Relaxed surfaces of GdBi17Te17SSe18 (P1)

Miller indices refer to the conventional cell with roughly a = 10.2 Å, b = 10.2 Å, c = 17.7 Å, alpha = 101.0°, beta = 103.6°, gamma = 79.0°. A slab's termination, or an adsorbate's site, needn't be the most stable one. Unless it was free, the lattice is the bulk crystal's, which may come from another functional.

A (010) slab (34 Bi, 2 Gd, 2 S, 36 Se and 34 Te atoms, net moment 14 μB), relaxed in r2SCAN+rVV10 with the first 36 atoms held:
108
Lattice="10.0328 0 0 -4.6453 17.0764 0 0 0 32.8757" pbc="T T F"
Se -1.397 16.512 14.325
Te 6.513 2.098 14.49
Se 1.833 5.209 14.511
Bi 3.36 2.135 14.572
Te 5.075 7.791 14.571
Se 0.287 10.948 14.599
Te 3.508 13.472 14.649
Bi 1.929 7.912 14.723
Bi -4.318 16.418 14.69
Bi -1.108 5.039 14.805
Bi -2.627 10.715 14.925
Bi 0.351 13.661 14.86
Te 2.541 16.507 15.017
Se 0.434 2.013 15.081
Te 5.771 5.111 15.073
Se -1.016 7.726 15.174
Te 4.237 10.803 15.157
Se -2.587 13.408 15.257
Se -4.103 16.068 17.618
Te 3.755 1.63 17.734
Se -0.841 4.72 17.721
Te 2.302 7.461 17.824
Se -2.366 10.48 17.825
Bi 0.701 1.669 17.997
Te 0.733 13.268 17.982
Bi -0.81 7.395 18.07
Bi -2.418 13.181 18.119
Bi 3.048 15.922 18.09
Bi 6.296 4.521 18.156
Bi 4.771 10.228 18.271
Se 7.735 1.519 18.443
Te 3.175 4.306 18.384
Se 6.295 7.211 18.505
Te 1.643 10.128 18.487
Se 4.753 12.92 18.595
S 0.197 15.617 18.581
Se 8.721 0.48 7.73
Te 0.399 9.036 7.745
Te 1.918 3.165 7.844
Se 7.376 6.216 7.802
Se 5.863 11.999 7.934
Bi 6.026 0.319 8.306
Bi 9.045 3.05 8.332
Te -1.129 14.984 8.327
Bi 4.669 5.971 8.391
Bi 7.548 8.784 8.386
Te 1.377 5.849 8.459
Bi 3.153 11.663 8.526
Se 5.9 3.012 8.586
Te -0.127 11.663 8.557
Bi 5.897 14.557 8.577
S 2.955 0.28 8.732
Se 4.447 8.677 8.658
Se 2.908 14.368 8.768
Se 6.101 0.009 11.034
Se 4.697 5.744 11.134
Te 9.239 2.664 11.27
Te -2.144 8.393 11.331
Se 3.13 11.48 11.269
Gd -1.431 16.488 11.271
Bi 5.901 2.746 11.414
Bi 1.66 5.398 11.495
Bi 4.572 8.477 11.486
Te -3.73 14.085 11.499
Bi 0.074 11.143 11.566
Bi 3.018 14.252 11.606
Te -4.623 17.022 11.636
Se 3.159 2.34 11.713
Te -1.415 5.635 11.707
Se 1.769 8.142 11.775
Te -2.993 11.32 11.797
Se 0.182 13.898 11.946
Se 3.297 15.528 20.961
Te 1.105 1.094 21.089
Se 6.52 4.202 21.067
Te -0.318 6.791 21.175
Se 4.966 9.944 21.165
Te -1.812 12.525 21.238
Gd 0.464 14.981 21.289
Bi 7.982 1.124 21.391
Bi 3.701 3.793 21.517
Bi 6.587 6.88 21.504
Te -2.761 15.468 21.523
Se 5.032 0.867 21.581
Te 0.448 4.068 21.608
Bi 2.122 9.538 21.592
Bi 5.008 12.65 21.593
Se 3.603 6.621 21.73
Te -1.093 9.783 21.675
Se 2.043 12.367 21.824
Se 0.525 15.066 24.137
Bi 5.098 0.685 24.304
Te 8.423 0.696 24.42
Se 3.76 3.766 24.353
Se 2.192 9.513 24.413
Te 6.96 6.391 24.504
Bi 3.606 6.461 24.492
Bi -2.594 15.12 24.483
Bi 0.575 3.715 24.567
Bi -0.97 9.403 24.641
Te 5.381 12.094 24.572
Bi 2.004 12.222 24.603
Se 2.388 0.619 24.953
Se 0.894 6.305 25.041
Te 7.676 3.753 25.082
Te 6.124 9.456 25.121
Se -0.686 11.992 25.143
Te 4.508 15.162 25.087

A (11-1) slab (34 Bi, 2 Gd, 2 S, 36 Se and 34 Te atoms, net moment 14 μB), relaxed in r2SCAN+rVV10 with the first 44 atoms held:
108
Lattice="12.9289 0 0 5.2735 17.112 0 0 0 30.4468" pbc="T T F"
Bi 5.936 10.105 12.18
Bi 10.291 10.142 12.162
Se 5.891 7.44 12.595
Se 14.503 7.438 12.635
Se 10.097 7.474 12.616
Se 12.8 4.167 12.67
Se 4.067 4.35 12.682
Se 8.426 4.359 12.655
Bi 8.366 1.678 12.987
Bi 4.017 1.683 13.087
Gd 12.721 1.316 13.213
Te 11.732 13.309 13.49
Te 16.115 13.355 13.529
Te 7.463 13.134 13.647
Te 8.096 10.486 14.402
Te 3.819 10.397 14.544
Te 12.38 10.368 14.511
Bi 1.917 4.726 14.584
Bi 10.677 4.708 14.565
Bi 6.317 4.749 14.679
Se 10.499 2.034 14.985
Se 6.214 2.06 14.979
Se 1.913 2.052 15.068
Se 5.429 16.215 15.409
Se 9.65 16.225 15.419
Se 13.966 16.231 15.378
Bi 13.9 13.55 15.801
Bi 5.261 13.475 15.865
Bi 9.615 13.556 15.891
Te 3.611 8.01 16.035
Te 12.14 7.986 15.991
Te 7.871 7.681 16.167
Te 4.15 5.038 16.944
Te 8.442 5.017 16.872
Te 12.725 5.032 16.942
Bi 11.85 16.709 17.267
Bi 16.152 16.734 17.332
Bi 7.543 16.728 17.364
Se 7.477 14.026 17.8
Se 11.811 14.042 17.784
Se 16.015 14.049 17.784
Se 5.875 10.805 17.928
Se 10.065 10.886 17.928
Se 14.397 10.922 17.907
Se 7.538 15.189 7.782
Se 15.965 15.242 7.874
Se 11.987 15.278 7.895
Bi 15.511 12.63 8.266
Bi 12.404 12.659 8.326
Te 11.021 4.053 8.436
Te 14.411 6.638 8.392
Te 10.325 6.704 8.378
Te 5.791 5.902 8.503
Bi 7.581 12.604 8.561
Te 4.598 3.449 8.762
Te 13.884 4.007 8.919
Bi 5.389 15.588 9.682
Bi 9.815 15.668 9.774
Bi 14.047 15.975 9.919
Se 8.06 9.619 10.147
Se 3.747 9.598 10.162
Se 12.454 9.667 10.231
Se 5.424 12.935 10.157
Se 9.563 12.986 10.316
Te 5.947 1.668 10.478
Se 14.009 13.029 10.485
Te 10.58 1.496 10.65
Bi 3.765 6.899 10.652
Bi 8.105 6.925 10.711
Bi 12.419 6.975 10.725
S 1.759 1.309 11.259
Te 7.448 16.094 11.971
Te 11.771 15.84 12.147
Te 16.233 15.956 12.09
Bi 14.605 10.081 12.203
Te 4.118 2.487 18.276
Te 12.643 2.473 18.29
Bi 14.284 8.274 18.281
Bi 5.663 8.124 18.381
Bi 10.06 8.253 18.444
S 8.394 2.294 18.752
Te 5.346 16.881 19.654
Te 13.986 17.107 19.674
Bi 7.885 11.348 19.837
Bi 3.684 11.238 19.889
Bi 12.248 11.535 19.865
Se 6.383 5.21 20.013
Te 9.918 16.721 19.977
Se 1.902 5.403 20.19
Se 10.598 5.465 20.292
Se 3.492 8.559 20.313
Se 7.944 8.689 20.409
Se 12.24 8.817 20.371
Bi 1.957 2.701 20.495
Gd 6.32 2.3 20.587
Bi 10.571 2.75 20.616
Te 5.183 14.066 21.262
Te 11.381 14.896 21.562
Bi 12.757 5.727 21.873
Te 10.146 12.493 22.007
Te 15.416 14.445 22.024
Te 14.495 11.863 22.108
Bi 4.717 5.483 22.154
Te 5.709 11.469 22.206
Bi 7.804 5.435 22.315
Se 4.196 2.901 22.475
Se 12.707 3.112 22.527
Se 8.292 2.83 22.608
